Relaxed crystal structures

SiBr2Cl (C2/m), relaxed in r2SCAN+D4:
{"group": "C2/m", "cell": {"a": 6.44, "b": 11.489, "c": 7.311, "beta": 105.39}, "sites": [["Si", "4i", 0.0482, 0, 0.1652], ["Br", "8j", 0.2393, 0.1572, 0.2669], ["Cl", "4i", 0.2258, 0, 0.745]]}

SiCl4 (P21/c), relaxed in r2SCAN+D4:
{"group": "P2_1/c", "cell": {"a": 9.541, "b": 6.329, "c": 9.611, "beta": 102.48}, "sites": [["Si", "4e", 0.2513, 0.9261, 0.1401], ["Cl", "4e", 0.423, 0.9294, 0.3056], ["Cl", "4e", 0.0855, 0.0767, 0.1972], ["Cl", "4e", 0.3019, 0.0755, 0.9718], ["Cl", "4e", 0.1941, 0.6243, 0.0866]]}

SiCl2 (C2/m), relaxed in r2SCAN+D4:
{"group": "C2/m", "cell": {"a": 11.04, "b": 11.12, "c": 6.636, "beta": 116}, "sites": [["Si", "4i", 0.156, 0, 0.0165], ["Si", "4g", 0, 0.1513, 0], ["Cl", "4i", 0.3269, 0, 0.3133], ["Cl", "4i", 0.7986, 0, 0.2503], ["Cl", "8j", 0.0651, 0.2543, 0.2824]]}

SiCl2 (R-3), relaxed in r2SCAN+D4:
{"group": "R-3", "cell": {"a": 16.177, "c": 6.879}, "sites": [["Si", "18f", 0.1565, 0.1244, 0.0335], ["Cl", "18f", 0.1857, 0.149, 0.3242], ["Cl", "18f", 0.2724, 0.2157, 0.8706]]}

Si3BrCl6 (R-3), relaxed in r2SCAN+D4:
{"group": "R-3", "cell": {"a": 16.335, "c": 7.044}, "sites": [["Si", "18f", 0.162, 0.1286, 0.0041], ["Cl", "18f", 0.2369, 0.1896, 0.2473], ["Cl", "18f", 0.2478, 0.1953, 0.7769], ["Br", "6c", 0, 0, 0.3378]]}

Si3Br7 (R-3), relaxed in r2SCAN+D4:
{"group": "R-3", "cell": {"a": 17.046, "c": 7.343}, "sites": [["Si", "18f", 0.1559, 0.1239, 0.0056], ["Br", "18f", 0.233, 0.1862, 0.259], ["Br", "18f", 0.2476, 0.1959, 0.7747], ["Br", "6c", 0, 0, 0.3441]]}

Si3Br7 (R-3), relaxed in r2SCAN+rVV10:
{"group": "R-3", "cell": {"a": 16.879, "c": 7.269}, "sites": [["Si", "18f", 0.1572, 0.1246, 0.0066], ["Br", "18f", 0.234, 0.1862, 0.2645], ["Br", "18f", 0.2508, 0.1979, 0.7753], ["Br", "6c", 0, 0, 0.3422]]}

Si3Br7 (P-1), relaxed in r2SCAN+D4:
{"group": "P-1", "cell": {"a": 7.505, "b": 10, "c": 10.125, "alpha": 115.39, "beta": 105.71, "gamma": 100.9}, "sites": [["Si", "2i", 0.0214, 0.4153, 0.19], ["Si", "2i", 0.126, 0.7763, 0.0897], ["Si", "2i", 0.178, 0.6885, 0.2789], ["Br", "2i", 0.0699, 0.0805, 0.863], ["Br", "2i", 0.0803, 0.8271, 0.4653], ["Br", "2i", 0.2167, 0.6027, 0.7219], ["Br", "2i", 0.2495, 0.3448, 0.3075], ["Br", "2i", 0.3683, 0.3889, 0.9638], ["Br", "2i", 0.4093, 0.945, 0.1427], ["Br", "2i", 0.4985, 0.2491, 0.6079]]}

Si3Br2Cl5 (P-1), relaxed in r2SCAN+D4:
{"group": "P-1", "cell": {"a": 7.246, "b": 9.724, "c": 9.92, "alpha": 116.42, "beta": 107.15, "gamma": 99.44}, "sites": [["Si", "2i", 0.0317, 0.4175, 0.1962], ["Si", "2i", 0.1307, 0.7841, 0.0933], ["Si", "2i", 0.1902, 0.6974, 0.2882], ["Br", "2i", 0.0693, 0.0637, 0.8546], ["Cl", "2i", 0.0967, 0.8312, 0.4651], ["Cl", "2i", 0.1922, 0.5964, 0.7188], ["Cl", "2i", 0.2581, 0.3539, 0.3092], ["Br", "2i", 0.3676, 0.3834, 0.9611], ["Cl", "2i", 0.4028, 0.939, 0.1428], ["Cl", "2i", 0.4978, 0.2437, 0.6014]]}
